Relaxed structures: I4/mmm Bi2O2Se(101) on F-43m GaSb(100)

3 cells of Bi2O2Se(101) on 4 of GaSb(100), with [13-1] along [01-1]; the film is strained by +4.9% and −4.7% in the plane and +0.0% along its normal. The learned potential PET-MAD placed the film on the substrate, for up to three pairs of terminations. DFT then relaxed up to 6 Å on each side of the interface, with the rest of the substrate held and the rest of the film rigid, and the same atoms of each slab alone.

The interface (36 Bi, 32 Ga, 36 O, 32 Sb and 18 Se atoms), relaxed in r2SCAN+rVV10:
154
Lattice="0 8.6404 0 -8.6404 0 0 0 0 60.48" pbc="T T F"
Ga -8.632 -0.001 7.715
Ga -4.312 4.32 7.715
Sb -6.141 0 7.83
Sb -2.484 0.003 7.834
Sb -6.805 4.323 7.834
Sb -1.821 4.32 7.83
Ga -6.482 2.159 9.437
Ga -2.161 2.16 9.44
Ga -6.481 6.48 9.44
Ga -2.162 6.48 9.437
Sb -4.321 2.171 11.011
Sb 0 2.151 11.011
Sb -4.32 6.472 11.011
Sb -0.001 6.491 11.011
Ga -4.32 0 12.53
Ga 0 0 12.53
Ga -4.32 4.32 12.53
Ga 0 4.32 12.53
Sb -6.48 0 14.058
Sb -2.16 0 14.058
Sb -6.48 4.32 14.058
Sb -2.16 4.32 14.058
Ga -6.48 2.16 15.585
Ga -2.16 2.16 15.585
Ga -6.48 6.48 15.585
Ga -2.16 6.48 15.585
Sb -4.32 2.16 17.112
Sb 0 2.16 17.112
Sb -4.32 6.48 17.112
Sb 0 6.48 17.112
Ga -4.32 0 18.64
Ga 0 0 18.64
Ga -4.32 4.32 18.64
Ga 0 4.32 18.64
Sb -6.48 0 20.167
Sb -2.16 0 20.167
Sb -6.48 4.32 20.167
Sb -2.16 4.32 20.167
Ga -6.48 2.16 21.695
Ga -2.16 2.16 21.695
Ga -6.48 6.48 21.695
Ga -2.16 6.48 21.695
Sb -4.32 2.16 23.222
Sb 0 2.16 23.222
Sb -4.32 6.48 23.222
Sb 0 6.48 23.222
Ga -4.32 0 24.75
Ga 0 0 24.75
Ga -4.32 4.32 24.75
Ga 0 4.32 24.75
Sb -2.173 0.054 26.28
Sb -6.484 4.308 26.291
Sb -2.151 4.285 26.252
Sb -6.472 8.623 26.306
Ga -2.103 6.476 27.692
Ga -6.442 2.153 27.847
Ga -6.649 6.454 27.839
Ga -2.084 2.195 27.875
Sb -4.305 6.174 29.134
Sb -8.582 2.143 29.406
Sb -0.129 6.798 29.405
Sb -4.271 2.174 29.491
Ga -4.225 8.341 30.539
Ga -0.139 4.502 30.719
Bi -4.217 4.359 31.648
O -1.588 4.13 31.982
Bi -7.215 7.785 32.101
Bi -1.268 1.703 32.157
O -4.777 7.673 32.151
O -7.688 1.295 32.427
Se -6.961 4.739 32.551
Se -1.189 7.622 33.196
Se -3.994 2.038 33.462
O -3.602 5.412 34.051
O -0.684 2.526 34.154
Bi -1.482 4.779 34.184
O -6.473 8.218 34.183
Bi -4.271 7.674 34.3
Bi -7.132 1.902 34.425
Bi -1.983 1.384 35.748
Bi -4.728 4.254 35.696
Bi -7.716 7.098 35.775
O -8.243 0.689 36.001
O -2.514 3.631 36.012
O -5.383 6.465 35.992
Se -7.709 4.137 36.876
Se -1.917 7.025 36.93
Se -4.783 1.255 36.959
O -1.375 1.851 37.84
O -4.255 4.732 37.84
O -7.135 7.612 37.84
Bi -7.784 1.229 38.17
Bi -2.023 4.109 38.17
Bi -4.904 6.989 38.17
Bi -2.615 0.611 39.35
Bi -5.495 3.491 39.35
Bi -8.375 6.371 39.35
O -3.253 2.854 39.684
O -6.133 5.734 39.684
O -0.373 8.614 39.684
Se -5.585 0.512 40.614
Se -8.465 3.392 40.614
Se -2.705 6.272 40.614
O -2.167 1.059 41.54
O -5.047 3.939 41.54
O -7.927 6.819 41.54
Bi -8.576 0.436 41.871
Bi -2.816 3.317 41.871
Bi -5.696 6.197 41.871
Bi -6.287 2.699 43.051
Bi -0.527 5.579 43.051
Bi -3.407 8.459 43.051
O -4.046 2.062 43.384
O -6.926 4.942 43.384
O -1.165 7.822 43.384
Se -0.618 2.599 44.315
Se -3.498 5.479 44.315
Se -6.378 8.36 44.315
O -2.96 0.266 45.241
O -5.84 3.147 45.241
O -0.079 6.027 45.241
Bi -3.608 2.524 45.571
Bi -6.489 5.404 45.571
Bi -0.728 8.284 45.571
Bi -7.08 1.906 46.752
Bi -1.319 4.786 46.752
Bi -4.2 7.666 46.752
O -4.838 1.269 47.085
O -7.718 4.149 47.085
O -1.958 7.029 47.085
Se -1.41 1.807 48.016
Se -4.29 4.687 48.016
Se -7.17 7.567 48.016
O -6.587 2.392 48.922
O -0.827 5.272 48.922
O -3.707 8.152 48.922
Bi -4.348 1.854 49.177
Bi -7.228 4.734 49.177
Bi -1.468 7.614 49.177
Bi -7.83 1.286 50.624
Bi -2.07 4.166 50.624
Bi -4.95 7.046 50.624
O -5.496 0.586 50.816
O -8.376 3.466 50.816
O -2.616 6.346 50.816
Se -2.001 1.01 51.741
Se -4.881 3.89 51.741
Se -7.762 6.77 51.741
O -7.19 1.76 52.621
O -1.43 4.64 52.621
O -4.31 7.52 52.621
Bi -5.086 1.358 52.79
Bi -7.966 4.238 52.79
Bi -2.206 7.118 52.79

The strained slab of I4/mmm Bi2O2Se(101) alone (36 Bi, 36 O and 18 Se atoms), relaxed in r2SCAN+rVV10:
90
Lattice="0 8.6404 0 -8.6404 0 0 0 0 34.56" pbc="T T F"
Bi -1.422 2.083 6.952
Bi -4.302 4.963 6.952
Bi -7.183 7.843 6.952
O -7.6 1.315 7.112
O -1.839 4.195 7.112
O -4.719 7.076 7.112
Se -3.974 1.898 7.968
Se -6.854 4.779 7.968
Se -1.094 7.658 7.967
O -0.671 2.502 8.92
O -3.551 5.382 8.92
O -6.431 8.262 8.919
Bi -7.135 1.962 9.1
Bi -1.375 4.842 9.1
Bi -4.255 7.723 9.1
Bi -1.983 1.399 10.579
Bi -4.863 4.28 10.579
Bi -7.743 7.16 10.579
O -8.233 0.717 10.817
O -2.473 3.597 10.817
O -5.353 6.477 10.817
Se -4.756 1.248 11.749
Se -7.636 4.129 11.748
Se -1.876 7.009 11.748
O -1.366 1.855 12.658
O -4.246 4.735 12.658
O -7.127 7.615 12.658
Bi -7.775 1.233 12.989
Bi -2.015 4.113 12.989
Bi -4.895 6.993 12.989
Bi -2.606 0.615 14.169
Bi -5.487 3.495 14.169
Bi -8.367 6.375 14.169
O -3.245 2.858 14.502
O -6.125 5.738 14.502
O -0.365 8.618 14.502
Se -5.577 0.515 15.433
Se -8.457 3.396 15.433
Se -2.697 6.276 15.433
O -2.159 1.063 16.359
O -5.039 3.943 16.359
O -7.919 6.823 16.359
Bi -8.568 0.44 16.69
Bi -2.808 3.32 16.69
Bi -5.688 6.2 16.69
Bi -6.279 2.702 17.87
Bi -0.519 5.582 17.87
Bi -3.399 8.463 17.87
O -4.037 2.065 18.203
O -6.917 4.946 18.203
O -1.157 7.826 18.203
Se -0.609 2.603 19.134
Se -3.489 5.483 19.134
Se -6.37 8.363 19.134
O -2.951 0.27 20.06
O -5.831 3.15 20.06
O -0.071 6.03 20.06
Bi -3.6 2.528 20.39
Bi -6.48 5.408 20.39
Bi -0.72 8.288 20.39
Bi -7.072 1.91 21.57
Bi -1.311 4.79 21.57
Bi -4.191 7.67 21.57
O -4.83 1.273 21.904
O -7.71 4.153 21.904
O -1.95 7.033 21.904
Se -1.402 1.81 22.834
Se -4.282 4.691 22.834
Se -7.162 7.571 22.834
O -6.579 2.395 23.741
O -0.819 5.275 23.741
O -3.699 8.155 23.741
Bi -4.34 1.858 23.995
Bi -7.22 4.738 23.995
Bi -1.46 7.618 23.995
Bi -7.822 1.289 25.442
Bi -2.062 4.17 25.442
Bi -4.942 7.05 25.442
O -5.488 0.59 25.635
O -8.368 3.47 25.635
O -2.607 6.35 25.635
Se -1.993 1.014 26.56
Se -4.873 3.894 26.56
Se -7.753 6.774 26.56
O -7.182 1.763 27.44
O -1.421 4.644 27.44
O -4.301 7.524 27.44
Bi -5.078 1.362 27.609
Bi -7.958 4.242 27.609
Bi -2.198 7.122 27.609

The interface (36 Bi, 32 Ga, 36 O, 32 Sb and 18 Se atoms), relaxed in r2SCAN+rVV10:
154
Lattice="0 8.6404 0 -8.6404 0 0 0 0 60.48" pbc="T T F"
Sb -2.249 0.001 6.946
Sb -6.569 4.321 6.946
Ga -2.153 1.584 8.934
Ga -6.476 2.728 8.931
Ga -6.473 5.904 8.934
Ga -2.156 7.048 8.931
Sb -8.637 2.159 10.355
Sb -4.316 2.17 10.351
Sb -8.636 6.491 10.351
Sb -4.317 6.479 10.355
Ga -8.618 0.004 11.906
Ga -4.343 0.006 11.895
Ga -4.298 4.324 11.906
Ga -0.023 4.326 11.895
Sb -6.48 0 13.435
Sb -2.16 0 13.435
Sb -6.48 4.32 13.435
Sb -2.16 4.32 13.435
Ga -6.48 2.16 14.963
Ga -2.16 2.16 14.963
Ga -6.48 6.48 14.963
Ga -2.16 6.48 14.963
Sb -4.32 2.16 16.49
Sb 0 2.16 16.49
Sb -4.32 6.48 16.49
Sb 0 6.48 16.49
Ga -4.32 0 18.017
Ga 0 0 18.017
Ga -4.32 4.32 18.017
Ga 0 4.32 18.017
Sb -6.48 0 19.545
Sb -2.16 0 19.545
Sb -6.48 4.32 19.545
Sb -2.16 4.32 19.545
Ga -6.48 2.16 21.072
Ga -2.16 2.16 21.072
Ga -6.48 6.48 21.072
Ga -2.16 6.48 21.072
Sb -4.32 2.16 22.6
Sb 0 2.16 22.6
Sb -4.32 6.48 22.6
Sb 0 6.48 22.6
Ga -4.32 0 24.127
Ga 0 0 24.127
Ga -4.32 4.32 24.127
Ga 0 4.32 24.127
Sb -6.48 0 25.655
Sb -2.16 0 25.655
Sb -6.48 4.32 25.655
Sb -2.16 4.32 25.655
Ga -6.356 2.131 27.183
Ga -2.177 2.189 27.226
Ga -6.481 6.51 27.173
Ga -2.065 6.456 27.193
Sb -8.549 2.317 28.637
Sb -4.282 6.389 28.628
Sb -8.589 6.716 28.822
Sb -4.275 2.047 28.862
Ga -7.495 4.472 29.766
Ga -4.964 4.336 30.19
Ga -4.008 8.361 30.339
Ga 0 0.379 30.394
Sb -6.394 8.07 31.573
Sb -2.814 4.27 31.845
Bi -2.066 0.545 32.204
Bi -8.251 5.946 32.85
O -3.478 2.746 32.979
Bi -5.878 2.946 32.971
O -6.184 5.129 33.243
O -0.544 7.953 33.256
Se -2.812 5.876 33.839
Se -5.7 0.17 33.979
Se -8.531 2.942 33.977
O -5.119 3.431 35.017
O -7.873 6.393 34.954
O -2.21 0.736 35.108
Bi -0.038 0.073 35.183
Bi -2.88 2.858 35.247
Bi -5.644 5.717 35.237
Bi -0.493 5.204 36.513
Bi -3.365 8.139 36.508
Bi -6.373 2.298 36.594
O -4.065 1.668 36.831
O -6.906 4.553 36.825
O -1.162 7.426 36.798
Se -3.428 5.062 37.695
Se -0.576 2.293 37.782
Se -6.342 8.008 37.753
O -5.778 2.813 38.651
O -0.018 5.694 38.651
O -2.898 8.574 38.651
Bi -3.547 2.191 38.981
Bi -6.427 5.071 38.981
Bi -0.667 7.951 38.981
Bi -7.018 1.573 40.161
Bi -1.258 4.453 40.161
Bi -4.138 7.333 40.161
O -4.777 0.936 40.495
O -7.657 3.816 40.495
O -1.896 6.696 40.495
Se -1.348 1.474 41.425
Se -4.229 4.354 41.425
Se -7.109 7.234 41.425
O -6.571 2.021 42.352
O -0.81 4.901 42.352
O -3.69 7.781 42.352
Bi -4.339 1.399 42.682
Bi -7.22 4.279 42.682
Bi -1.459 7.159 42.682
Bi -7.811 0.78 43.862
Bi -2.05 3.66 43.862
Bi -4.931 6.541 43.862
O -5.569 0.143 44.196
O -8.449 3.024 44.196
O -2.689 5.904 44.196
Se -2.141 0.681 45.126
Se -5.021 3.561 45.126
Se -7.901 6.441 45.126
O -7.363 1.228 46.052
O -1.603 4.109 46.052
O -4.483 6.989 46.052
Bi -5.132 0.606 46.383
Bi -8.012 3.486 46.383
Bi -2.252 6.366 46.383
Bi -2.843 2.868 47.563
Bi -5.723 5.748 47.563
Bi -8.603 8.628 47.563
O -0.601 2.231 47.896
O -3.481 5.111 47.896
O -6.362 7.991 47.896
Se -5.814 2.769 48.827
Se -0.053 5.649 48.827
Se -2.933 8.529 48.827
O -8.111 0.473 49.733
O -2.35 3.353 49.733
O -5.231 6.234 49.733
Bi -0.111 2.816 49.988
Bi -2.991 5.696 49.988
Bi -5.872 8.576 49.988
Bi -3.594 2.248 51.435
Bi -6.474 5.128 51.435
Bi -0.714 8.008 51.435
O -1.259 1.548 51.628
O -4.139 4.428 51.628
O -7.019 7.308 51.628
Se -6.405 1.972 52.552
Se -0.645 4.852 52.552
Se -3.525 7.732 52.552
O -2.953 2.722 53.432
O -5.833 5.602 53.432
O -0.073 8.482 53.432
Bi -0.849 2.32 53.602
Bi -3.73 5.2 53.602
Bi -6.61 8.08 53.602
